Relaxed surfaces of TaPt12Ag3 (P4/mmm)

Miller indices refer to the conventional cell with roughly a = 4.0 Å, c = 15.9 Å. A slab's termination, or an adsorbate's site, needn't be the most stable one. Unless it was free, the lattice is the bulk crystal's, which may come from another functional.

A (114) slab with C added as an adsorbate (12 Ag, 1 C, 48 Pt and 4 Ta atoms), relaxed in RPBE with the first 32 atoms held:
65
Lattice="5.7064 0 0 0 19.6726 0 0 0 21.9715" pbc="T T F"
Ag 0 3.231 6.007
Ag 2.853 8.171 6.023
Ag 0 13.115 5.979
Pt 0 17.997 6.214
Pt 1.47 0.715 6.268
Pt 4.237 0.715 6.268
Pt 2.853 3.238 6.316
Pt 1.442 5.695 6.321
Pt 4.264 5.695 6.321
Pt 0 8.169 6.321
Pt 1.411 10.623 6.311
Pt 4.296 10.623 6.311
Pt 1.433 15.668 6.259
Pt 4.274 15.668 6.259
Pt 2.853 13.118 6.359
Ta 2.853 18.049 6.443
Ta 0 16.372 8.449
Pt 0 11.532 8.54
Pt 0 1.609 8.558
Ag 2.853 1.577 8.612
Pt 1.401 4.038 8.578
Pt 4.305 4.038 8.578
Ag 0 6.516 8.604
Pt 2.853 6.548 8.583
Pt 1.447 8.968 8.583
Pt 4.26 8.968 8.583
Ag 2.853 11.434 8.595
Pt 1.415 13.985 8.608
Pt 4.291 13.985 8.608
Pt 2.853 16.348 8.604
Pt 1.42 18.748 8.565
Pt 4.287 18.748 8.565
Pt 1.41 2.435 10.899
Pt 4.297 2.435 10.899
Pt 0 4.857 10.882
Ag 2.853 4.893 10.862
Pt 1.451 7.364 10.885
Pt 4.255 7.364 10.885
Ag 0 9.817 10.855
Pt 2.853 9.781 10.905
Pt 1.434 12.308 10.898
Pt 4.272 12.308 10.898
Pt 0 14.714 10.872
Pt 1.44 17.08 10.866
Pt 4.266 17.08 10.866
Ag 0 19.624 10.917
Ta 2.853 14.689 11.018
Pt 2.853 19.557 10.959
Ta 0 12.976 13.021
Pt 1.413 5.756 13.15
Pt 4.294 5.756 13.15
Pt 2.853 3.335 13.167
Pt 0 8.174 13.161
Pt 1.385 10.653 13.205
Pt 4.322 10.653 13.205
Pt 1.433 15.322 13.227
Pt 4.273 15.322 13.227
Pt 0 17.774 13.206
Pt 1.483 0.853 13.255
Pt 4.224 0.853 13.255
Pt 2.853 13.011 13.252
Ag 0 3.314 13.453
Ag 2.853 8.179 13.484
Ag 2.853 17.913 13.498
C 0 19.528 13.967

A (114) slab with C added as an adsorbate (12 Ag, 1 C, 48 Pt and 4 Ta atoms), relaxed in RPBE with the first 32 atoms held:
65
Lattice="5.7064 0 0 0 19.6726 0 0 0 21.9715" pbc="T T F"
Ag 0 3.231 6.007
Ag 2.853 8.171 6.023
Ag 0 13.115 5.979
Pt 0 17.997 6.214
Pt 1.47 0.715 6.268
Pt 4.237 0.715 6.268
Pt 2.853 3.238 6.316
Pt 1.442 5.695 6.321
Pt 4.264 5.695 6.321
Pt 0 8.169 6.321
Pt 1.411 10.623 6.311
Pt 4.296 10.623 6.311
Pt 1.433 15.668 6.259
Pt 4.274 15.668 6.259
Pt 2.853 13.118 6.359
Ta 2.853 18.049 6.443
Ta 0 16.372 8.449
Pt 0 11.532 8.54
Pt 0 1.609 8.558
Ag 2.853 1.577 8.612
Pt 1.401 4.038 8.578
Pt 4.305 4.038 8.578
Ag 0 6.516 8.604
Pt 2.853 6.548 8.583
Pt 1.447 8.968 8.583
Pt 4.26 8.968 8.583
Ag 2.853 11.434 8.595
Pt 1.415 13.985 8.608
Pt 4.291 13.985 8.608
Pt 2.853 16.348 8.604
Pt 1.42 18.748 8.565
Pt 4.287 18.748 8.565
Pt 1.425 2.423 10.917
Pt 4.283 2.423 10.918
Pt 0 4.835 10.886
Ag 2.854 4.894 10.883
Pt 1.451 7.377 10.879
Pt 4.256 7.377 10.878
Ag 0 9.829 10.852
Pt 2.853 9.795 10.908
Pt 1.434 12.313 10.899
Pt 4.272 12.312 10.899
Pt 0 14.716 10.866
Pt 1.442 17.078 10.858
Pt 4.264 17.078 10.858
Pt 2.854 19.542 10.945
Ag 0.001 19.634 10.901
Ta 2.853 14.684 11.014
Ta 0 12.99 13.024
Pt 1.379 5.811 13.145
Pt 4.328 5.813 13.146
Pt 0 17.804 13.117
Pt -0.001 8.232 13.165
Pt 1.387 10.678 13.213
Pt 4.319 10.678 13.214
Pt 1.422 15.337 13.22
Pt 4.285 15.338 13.22
Pt 1.354 0.582 13.303
Pt 4.359 0.581 13.305
Pt 2.858 3.514 13.321
Pt 2.854 13.034 13.256
Ag 0.004 3.22 13.403
Ag 2.853 8.206 13.484
Ag 2.853 17.817 13.526
C 2.857 1.676 13.723

A (114) slab with O added as an adsorbate (12 Ag, 1 O, 48 Pt and 4 Ta atoms), relaxed in RPBE with the first 32 atoms held:
65
Lattice="5.7064 0 0 0 19.6726 0 0 0 21.9715" pbc="T T F"
Ag 0 3.231 6.007
Ag 2.853 8.171 6.023
Ag 0 13.115 5.979
Pt 0 17.997 6.214
Pt 1.47 0.715 6.268
Pt 4.237 0.715 6.268
Pt 2.853 3.238 6.316
Pt 1.442 5.695 6.321
Pt 4.264 5.695 6.321
Pt 0 8.169 6.321
Pt 1.411 10.623 6.311
Pt 4.296 10.623 6.311
Pt 1.433 15.668 6.259
Pt 4.274 15.668 6.259
Pt 2.853 13.118 6.359
Ta 2.853 18.049 6.443
Ta 0 16.372 8.449
Pt 0 11.532 8.54
Pt 0 1.609 8.558
Ag 2.853 1.577 8.612
Pt 1.401 4.038 8.578
Pt 4.305 4.038 8.578
Ag 0 6.516 8.604
Pt 2.853 6.548 8.583
Pt 1.447 8.968 8.583
Pt 4.26 8.968 8.583
Ag 2.853 11.434 8.595
Pt 1.415 13.985 8.608
Pt 4.291 13.985 8.608
Pt 2.853 16.348 8.604
Pt 1.42 18.748 8.565
Pt 4.287 18.748 8.565
Ag 0 9.821 10.835
Pt 0 14.731 10.834
Pt 1.406 2.434 10.885
Pt 4.301 2.434 10.885
Pt 0 4.851 10.887
Ag 2.853 4.879 10.863
Pt 1.455 7.358 10.883
Pt 4.252 7.358 10.883
Pt 2.853 9.796 10.894
Pt 1.41 12.328 10.901
Pt 4.296 12.328 10.901
Pt 1.437 17.1 10.852
Pt 4.269 17.1 10.851
Pt 2.853 19.544 10.93
Ag 0 19.643 10.873
Ta 2.853 14.669 10.979
Pt 1.416 5.71 13.143
Pt 4.29 5.71 13.144
Pt 0 8.153 13.128
Pt 1.395 10.649 13.138
Pt 4.312 10.649 13.138
Pt 0 17.96 13.102
Pt 1.437 0.789 13.157
Pt 4.269 0.789 13.157
Pt 2.853 3.234 13.15
Pt 2.853 13.074 13.179
Pt 1.427 15.438 13.155
Pt 4.279 15.439 13.155
Ag 0 3.236 13.45
Ag 2.853 8.164 13.47
Ag 2.853 17.971 13.481
Ta 0 13.048 13.576
O 5.704 12.995 15.31

A (114) slab (12 Ag, 48 Pt and 4 Ta atoms), relaxed in RPBE with the first 32 atoms held:
64
Lattice="5.7064 0 0 0 19.6726 0 0 0 21.9715" pbc="T T F"
Ag 0 3.231 6.007
Ag 2.853 8.171 6.023
Ag 0 13.115 5.979
Pt 0 17.997 6.214
Pt 1.47 0.715 6.268
Pt 4.237 0.715 6.268
Pt 2.853 3.238 6.316
Pt 1.442 5.695 6.321
Pt 4.264 5.695 6.321
Pt 0 8.169 6.321
Pt 1.411 10.623 6.311
Pt 4.296 10.623 6.311
Pt 1.433 15.668 6.259
Pt 4.274 15.668 6.259
Pt 2.853 13.118 6.359
Ta 2.853 18.049 6.443
Ta 0 16.372 8.449
Pt 0 11.532 8.54
Pt 0 1.609 8.558
Ag 2.853 1.577 8.612
Pt 1.401 4.038 8.578
Pt 4.305 4.038 8.578
Ag 0 6.516 8.604
Pt 2.853 6.548 8.583
Pt 1.447 8.968 8.583
Pt 4.26 8.968 8.583
Ag 2.853 11.434 8.595
Pt 1.415 13.985 8.608
Pt 4.291 13.985 8.608
Pt 2.853 16.348 8.604
Pt 1.42 18.748 8.565
Pt 4.287 18.748 8.565
Pt 1.407 2.431 10.883
Pt 4.299 2.431 10.883
Pt 0 4.849 10.885
Ag 2.853 4.881 10.864
Pt 1.452 7.359 10.89
Pt 4.255 7.359 10.89
Ag 0 9.819 10.858
Pt 2.853 9.787 10.911
Pt 1.433 12.319 10.904
Pt 4.273 12.319 10.904
Pt 0 14.72 10.866
Pt 1.439 17.083 10.862
Pt 4.268 17.083 10.862
Pt 2.853 19.536 10.931
Ag 0 19.636 10.875
Ta 2.853 14.698 11.022
Ta 0 13.018 13.027
Pt 2.853 3.233 13.148
Pt 1.413 5.709 13.146
Pt 4.293 5.709 13.146
Pt 0 17.953 13.11
Pt 1.44 0.782 13.156
Pt 4.266 0.782 13.156
Pt 0 8.161 13.151
Pt 1.386 10.683 13.199
Pt 4.321 10.683 13.199
Pt 1.42 15.4 13.211
Pt 4.286 15.4 13.211
Pt 2.853 13.07 13.255
Ag 0 3.232 13.441
Ag 2.853 8.17 13.462
Ag 2.853 17.957 13.487
